Relaxed crystal structures

V2MoSe6 (P-31m), relaxed in r2SCAN+rVV10:
{"group": "P-31m", "cell": {"a": 5.815, "c": 6.292}, "sites": [["V", "2c", "1/3", "2/3", 0], ["Mo", "1a", 0, 0, 0], ["Se", "6k", 0.3394, 0, 0.2526]]}

V2MoSe6 (P63/mmc), relaxed in r2SCAN+rVV10:
{"group": "P6_3/mmc", "cell": {"a": 3.367, "c": 37.79}, "sites": [["Mo", "2b", 0, 0, 0.25], ["V", "4e", 0, 0, 0.0819], ["Se", "4f", "1/3", "2/3", 0.041], ["Se", "4f", "2/3", "1/3", 0.1228], ["Se", "4f", "1/3", "2/3", 0.2067]]}

V2MoSe6 (P63/mmc), relaxed in r2SCAN+rVV10:
{"group": "P6_3/mmc", "cell": {"a": 3.323, "c": 38.783}, "sites": [["Mo", "2c", "1/3", "2/3", 0.25], ["V", "4f", "2/3", "1/3", 0.083], ["Se", "4f", "1/3", "2/3", 0.0422], ["Se", "4f", "1/3", "2/3", 0.1239], ["Se", "4f", "2/3", "1/3", 0.2074]]}

V2MoSe6 (Cmcm), relaxed in r2SCAN+rVV10:
{"group": "Cmcm", "cell": {"a": 10.036, "b": 5.758, "c": 12.832}, "sites": [["Mo", "4c", 0, 0.3314, 0.25], ["V", "8g", 0.3352, 0.3363, 0.25], ["Se", "8f", 0, 0.6681, 0.125], ["Se", "16h", 0.1692, 0.1673, 0.1253]]}

V2MoSe6 (C2/m), relaxed in r2SCAN+rVV10:
{"group": "C2/m", "cell": {"a": 17.614, "b": 3.338, "c": 8.577, "beta": 134.06}, "sites": [["Mo", "2a", 0, 0, 0], ["V", "4i", 0.6472, 0, -0.0085], ["Se", "4i", 0.6465, 0, 0.2691], ["Se", "4i", 0.9829, 0, 0.274], ["Se", "4i", 0.2954, 0, 0.2165]]}

V2MoSe6 (P3m1), relaxed in r2SCAN+rVV10:
{"group": "P3m1", "cell": {"a": 3.325, "c": 19.31}, "sites": [["Mo", "1a", 0, 0, 0], ["Se", "1b", "1/3", "2/3", 0.0854], ["Se", "1b", "1/3", "2/3", 0.9145], ["V", "1b", "1/3", "2/3", 0.3352], ["Se", "1c", "2/3", "1/3", 0.2531], ["Se", "1c", "2/3", "1/3", 0.4171], ["V", "1c", "2/3", "1/3", 0.6668], ["Se", "1a", 0, 0, 0.5846], ["Se", "1a", 0, 0, 0.7487]]}

V2MoSe6 (P63/mmc), relaxed in vdW-DF-cx:
{"group": "P6_3/mmc", "cell": {"a": 3.291, "c": 37.886}, "sites": [["Mo", "2c", "1/3", "2/3", 0.25], ["V", "4f", "2/3", "1/3", 0.0827], ["Se", "4f", "1/3", "2/3", 0.0406], ["Se", "4f", "1/3", "2/3", 0.1248], ["Se", "4f", "2/3", "1/3", 0.2059]]}

V2MoSe6 (P63/mmc), relaxed in vdW-DF-cx:
{"group": "P6_3/mmc", "cell": {"a": 3.299, "c": 37.387}, "sites": [["Mo", "2b", 0, 0, 0.25], ["V", "4e", 0, 0, 0.0812], ["Se", "4f", "1/3", "2/3", 0.0392], ["Se", "4f", "2/3", "1/3", 0.1234], ["Se", "4f", "1/3", "2/3", 0.2054]]}

V2MoSe6 (P-3m1), relaxed in r2SCAN+rVV10:
{"group": "P-3m1", "cell": {"a": 3.326, "c": 38.6}, "sites": [["V", "2c", 0, 0, 0.0829], ["V", "2c", 0, 0, 0.2487], ["Mo", "2d", "1/3", "2/3", 0.4155], ["Se", "2d", "1/3", "2/3", 0.2077], ["Se", "2d", "1/3", "2/3", 0.2897], ["Se", "2d", "1/3", "2/3", 0.5417], ["Se", "2d", "1/3", "2/3", 0.6272], ["Se", "2d", "1/3", "2/3", 0.8761], ["Se", "2d", "1/3", "2/3", 0.9581]]}
